Relaxed structures: Ca2NbN3

In Ca2NbN3, every Nb atom was replaced by V, Sb or Ta. Each began in the structure of Ca2NbN3, and the atoms and the lattice relaxed within its symmetry.

Ca2NbN3 (C2/c), relaxed in r2SCAN (our DFT code):
{"group": "C2/c", "cell": {"a": 10.343, "b": 6.725, "c": 5.948, "beta": 116.94}, "sites": [["Ca", "8f", 0.1672, 0.0837, 0.0798], ["N", "4e", 0, 0.1332, 0.25], ["N", "8f", 0.1416, 0.4385, 0.0617], ["Nb", "4e", 0, 0.4195, 0.25]]}

Ca2NbN3 (C2/c), relaxed in LDA (VASP):
{"group": "C2/c", "cell": {"a": 10.173, "b": 6.629, "c": 5.859, "beta": 116.75}, "sites": [["Ca", "8f", 0.167, 0.0832, 0.0785], ["N", "4e", 0, 0.1306, 0.25], ["N", "8f", 0.1424, 0.4375, 0.0645], ["Nb", "4e", 0, 0.4196, 0.25]]}

Ca2NbN3 (C2/c), relaxed in r2SCAN+D3(BJ)-ATM (our DFT code):
{"group": "C2/c", "cell": {"a": 10.317, "b": 6.702, "c": 5.933, "beta": 116.95}, "sites": [["Ca", "8f", 0.1671, 0.0835, 0.0793], ["N", "4e", 0, 0.1325, 0.25], ["N", "8f", 0.1419, 0.4383, 0.0622], ["Nb", "4e", 0, 0.4194, 0.25]]}

Ca2NbN3 (C2/c), relaxed in HSEsol (our DFT code):
{"group": "C2/c", "cell": {"a": 10.248, "b": 6.671, "c": 5.885, "beta": 116.83}, "sites": [["Ca", "8f", 0.1672, 0.0838, 0.0794], ["N", "4e", 0, 0.1337, 0.25], ["N", "8f", 0.1412, 0.4387, 0.0622], ["Nb", "4e", 0, 0.4195, 0.25]]}

Ca2VN3 (C2/c), unstable to distortion according to a learned potential, relaxed in HSE06 (our DFT code):
{"group": "C2/c", "cell": {"a": 10.212, "b": 6.568, "c": 5.764, "beta": 118.53}, "sites": [["Ca", "8f", 0.1693, 0.089, 0.089], ["N", "4e", 0, 0.1538, 0.25], ["N", "8f", 0.1362, 0.4419, 0.04], ["V", "4e", 0, 0.424, 0.25]]}

Ca2VN3 (C2/c), unstable to distortion according to a learned potential, relaxed in PBEsol (our DFT code):
{"group": "C2/c", "cell": {"a": 10.102, "b": 6.572, "c": 5.699, "beta": 118.05}, "sites": [["Ca", "8f", 0.169, 0.0892, 0.0867], ["N", "4e", 0, 0.1509, 0.25], ["N", "8f", 0.1372, 0.4406, 0.0462], ["V", "4e", 0, 0.4238, 0.25]]}

Ca2VN3 (C2/c), unstable to distortion according to a learned potential, relaxed in r2SCAN (our DFT code):
{"group": "C2/c", "cell": {"a": 10.21, "b": 6.59, "c": 5.767, "beta": 118.38}, "sites": [["Ca", "8f", 0.169, 0.0886, 0.0877], ["N", "4e", 0, 0.1516, 0.25], ["N", "8f", 0.1369, 0.4412, 0.0421], ["V", "4e", 0, 0.4238, 0.25]]}

Ca2VN3 (C2/c), unstable to distortion according to a learned potential, relaxed in r2SCAN+D3(BJ)-ATM (our DFT code):
{"group": "C2/c", "cell": {"a": 10.175, "b": 6.574, "c": 5.741, "beta": 118.34}, "sites": [["Ca", "8f", 0.1689, 0.0885, 0.0865], ["N", "4e", 0, 0.1511, 0.25], ["N", "8f", 0.137, 0.441, 0.0435], ["V", "4e", 0, 0.4236, 0.25]]}

Ca2VN3 (C2/c), unstable to distortion according to a learned potential, relaxed in HSEsol (our DFT code):
{"group": "C2/c", "cell": {"a": 10.107, "b": 6.532, "c": 5.689, "beta": 118.25}, "sites": [["Ca", "8f", 0.1692, 0.089, 0.087], ["N", "4e", 0, 0.1532, 0.25], ["N", "8f", 0.1361, 0.4417, 0.0433], ["V", "4e", 0, 0.4238, 0.25]]}

Ca2SbN3 (C2/c), relaxed in HSE06 (our DFT code):
{"group": "C2/c", "cell": {"a": 10.442, "b": 6.833, "c": 6.023, "beta": 118.03}, "sites": [["Ca", "8f", 0.1655, 0.0859, 0.079], ["N", "4e", 0, 0.1248, 0.25], ["N", "8f", 0.142, 0.4363, 0.0597], ["Sb", "4e", 0, 0.4158, 0.25]]}

Ca2SbN3 (C2/c), relaxed in PBEsol (our DFT code):
{"group": "C2/c", "cell": {"a": 10.4, "b": 6.82, "c": 6.027, "beta": 118.04}, "sites": [["Ca", "8f", 0.1654, 0.0857, 0.0783], ["N", "4e", 0, 0.1207, 0.25], ["N", "8f", 0.1441, 0.4351, 0.0619], ["Sb", "4e", 0, 0.4146, 0.25]]}

Ca2SbN3 (C2/c), relaxed in r2SCAN (our DFT code):
{"group": "C2/c", "cell": {"a": 10.455, "b": 6.847, "c": 6.042, "beta": 118.1}, "sites": [["Ca", "8f", 0.1656, 0.0857, 0.0785], ["N", "4e", 0, 0.1233, 0.25], ["N", "8f", 0.1429, 0.4357, 0.0604], ["Sb", "4e", 0, 0.4151, 0.25]]}

Ca2SbN3 (C2/c), relaxed in r2SCAN+D3(BJ)-ATM (our DFT code):
{"group": "C2/c", "cell": {"a": 10.419, "b": 6.83, "c": 6.021, "beta": 118.13}, "sites": [["Ca", "8f", 0.1655, 0.0858, 0.0779], ["N", "4e", 0, 0.1229, 0.25], ["N", "8f", 0.1431, 0.4354, 0.061], ["Sb", "4e", 0, 0.4149, 0.25]]}

Ca2SbN3 (C2/c), relaxed in HSEsol (our DFT code):
{"group": "C2/c", "cell": {"a": 10.35, "b": 6.793, "c": 5.973, "beta": 117.96}, "sites": [["Ca", "8f", 0.1655, 0.0859, 0.078], ["N", "4e", 0, 0.1241, 0.25], ["N", "8f", 0.1422, 0.436, 0.0607], ["Sb", "4e", 0, 0.4154, 0.25]]}

Ca2TaN3 (C2/c), relaxed in PBEsol (our DFT code):
{"group": "C2/c", "cell": {"a": 10.252, "b": 6.699, "c": 5.884, "beta": 116.61}, "sites": [["Ca", "8f", "1/6", 0.0837, 0.0779], ["N", "4e", 0, 0.1312, 0.25], ["N", "8f", 0.1417, 0.4383, 0.0659], ["Ta", "4e", 0, 0.4195, 0.25]]}

Ca2TaN3 (C2/c), relaxed in r2SCAN (our DFT code):
{"group": "C2/c", "cell": {"a": 10.325, "b": 6.737, "c": 5.917, "beta": 116.69}, "sites": [["Ca", "8f", 0.1667, 0.0838, 0.0778], ["N", "4e", 0, 0.1327, 0.25], ["N", "8f", 0.141, 0.439, 0.0645], ["Ta", "4e", 0, 0.4193, 0.25]]}

Ca2TaN3 (C2/c), relaxed in LDA (VASP):
{"group": "C2/c", "cell": {"a": 10.173, "b": 6.643, "c": 5.847, "beta": 116.56}, "sites": [["Ca", "8f", 0.1666, 0.0832, 0.077], ["N", "4e", 0, 0.1295, 0.25], ["N", "8f", 0.1423, 0.4379, 0.0669], ["Ta", "4e", 0, 0.4194, 0.25]]}

Ca2TaN3 (C2/c), relaxed in r2SCAN+D3(BJ)-ATM (our DFT code):
{"group": "C2/c", "cell": {"a": 10.3, "b": 6.715, "c": 5.902, "beta": 116.72}, "sites": [["Ca", "8f", 0.1667, 0.0837, 0.0773], ["N", "4e", 0, 0.1321, 0.25], ["N", "8f", 0.1413, 0.4389, 0.065], ["Ta", "4e", 0, 0.4192, 0.25]]}

Ca2TaN3 (C2/c), relaxed in HSEsol (our DFT code):
{"group": "C2/c", "cell": {"a": 10.239, "b": 6.69, "c": 5.867, "beta": 116.59}, "sites": [["Ca", "8f", 0.1667, 0.0839, 0.0775], ["N", "4e", 0, 0.1324, 0.25], ["N", "8f", 0.141, 0.4391, 0.0651], ["Ta", "4e", 0, 0.4192, 0.25]]}

Ca2VN3 (C2/c), held on the lattice of Ca2NbN3, relaxed in HSE06 (our DFT code):
{"group": "C2/c", "cell": {"a": 10.327, "b": 6.717, "c": 5.929, "beta": 116.9}, "sites": [["Ca", "8f", 0.1725, 0.0904, 0.1011], ["N", "4e", 0, 0.1613, 0.25], ["N", "8f", 0.1354, 0.4442, 0.0293], ["V", "4e", 0, 0.4262, 0.25]]}

Ca2VN3 (C2/c), held on the lattice of Ca2NbN3, relaxed in PBEsol (our DFT code):
{"group": "C2/c", "cell": {"a": 10.258, "b": 6.686, "c": 5.905, "beta": 116.8}, "sites": [["Ca", "8f", 0.1717, 0.0889, 0.0977], ["N", "4e", 0, 0.1567, 0.25], ["N", "8f", 0.1363, 0.4431, 0.0352], ["V", "4e", 0, 0.4258, 0.25]]}

Ca2VN3 (C2/c), held on the lattice of Ca2NbN3, relaxed in r2SCAN (our DFT code):
{"group": "C2/c", "cell": {"a": 10.344, "b": 6.725, "c": 5.949, "beta": 116.94}, "sites": [["Ca", "8f", 0.1718, 0.089, 0.0986], ["N", "4e", 0, 0.158, 0.25], ["N", "8f", 0.136, 0.4435, 0.0314], ["V", "4e", 0, 0.4258, 0.25]]}

Ca2VN3 (C2/c), held on the lattice of Ca2NbN3, relaxed in r2SCAN+D3(BJ)-ATM (our DFT code):
{"group": "C2/c", "cell": {"a": 10.317, "b": 6.702, "c": 5.934, "beta": 116.96}, "sites": [["Ca", "8f", 0.1715, 0.0883, 0.0972], ["N", "4e", 0, 0.157, 0.25], ["N", "8f", 0.1361, 0.4434, 0.0325], ["V", "4e", 0, 0.4255, 0.25]]}

Ca2VN3 (C2/c), held on the lattice of Ca2NbN3, relaxed in HSEsol (our DFT code):
{"group": "C2/c", "cell": {"a": 10.248, "b": 6.671, "c": 5.886, "beta": 116.83}, "sites": [["Ca", "8f", 0.1722, 0.0896, 0.0993], ["N", "4e", 0, 0.1603, 0.25], ["N", "8f", 0.1353, 0.4441, 0.0319], ["V", "4e", 0, 0.426, 0.25]]}
